Relaxed structures: Pm-3m CuAu3(111) on P63/mmc WSe2(0001)

1 cell of CuAu3(111) on 3 of WSe2(0001), with [1-10] along [1-100]; the film is strained by +1.1% and +1.1% in the plane and −0.9% along its normal. The learned potential PET-MAD placed the film on the substrate, for up to three pairs of terminations. DFT then relaxed up to 6 Å on each side of the interface, with the rest of the substrate held and the rest of the film rigid, and the same atoms of each slab alone.

The interface (15 Au, 5 Cu, 24 Se and 12 W atoms), relaxed in r2SCAN+rVV10:
56
Lattice="0 5.7146 0 -4.949 -2.8573 0 0 0 50.4" pbc="T T F"
Se -4.942 0.946 7.671
Se -1.643 0.946 7.671
Se -3.293 3.803 7.671
W -4.945 -0.959 9.335
W -3.296 1.898 9.335
W -1.646 4.755 9.335
Se -4.945 0.945 10.995
Se -1.646 0.945 10.995
Se -3.295 3.802 10.995
Se -1.65 -0.952 14.311
Se -3.299 1.905 14.311
Se 0 1.905 14.311
W -3.299 -1.905 15.977
W -1.65 0.952 15.977
W 0 3.81 15.977
Se -1.65 -0.952 17.644
Se -3.299 1.905 17.644
Se 0 1.905 17.644
Se -3.299 -1.905 20.853
Se -1.65 0.952 20.853
Se 0 3.81 20.853
W -1.65 -0.952 22.519
W -3.299 1.905 22.519
W 0 1.905 22.519
Se -3.299 -1.905 24.185
Se -1.65 0.952 24.185
Se 0 3.81 24.185
Se -1.664 -0.933 27.43
Se -3.308 1.928 27.429
Se -0.008 1.922 27.43
W -3.309 -1.885 29.102
W -1.661 0.972 29.096
W -0.01 3.83 29.092
Se -1.647 -0.926 30.765
Se -3.312 1.91 30.766
Se -0.022 1.934 30.765
Au -0.924 -0.465 33.577
Au -3.287 1.068 33.586
Au -0.785 2.354 33.579
Cu -3.324 -1.86 33.772
Au -4.119 -0.406 35.894
Cu -1.674 0.975 35.853
Au -4.196 2.424 35.895
Au -1.67 3.795 35.882
Au -2.493 -0.434 38.147
Au -0.019 0.995 38.147
Au -2.493 2.424 38.147
Cu -0.019 3.852 38.147
Cu -3.324 -1.861 40.441
Au -0.837 -0.444 40.418
Au -3.326 0.994 40.417
Au -0.837 2.432 40.416
Cu -1.665 0.996 42.583
Au -4.129 -0.46 42.756
Au -4.129 2.442 42.757
Au -1.692 3.848 42.755

The strained slab of Pm-3m CuAu3(111) alone (15 Au and 5 Cu atoms), relaxed in r2SCAN+rVV10:
20
Lattice="0 5.7146 0 -4.949 -2.8573 0 0 0 22.4" pbc="T T F"
Au -0.875 -0.408 6.626
Au -3.306 0.995 6.626
Au -0.875 2.398 6.626
Cu -3.334 -1.862 6.791
Au -4.169 -0.436 8.935
Cu -1.693 0.981 8.917
Au -4.171 2.403 8.943
Au -1.681 3.843 8.935
Au -2.511 -0.438 11.2
Au -0.036 0.991 11.2
Au -2.511 2.419 11.2
Cu -0.036 3.848 11.2
Cu -3.341 -1.865 13.494
Au -0.855 -0.448 13.47
Au -3.344 0.99 13.469
Au -0.855 2.428 13.468
Cu -1.683 0.992 15.636
Au -4.146 -0.464 15.809
Au -4.147 2.438 15.809
Au -1.71 3.844 15.808
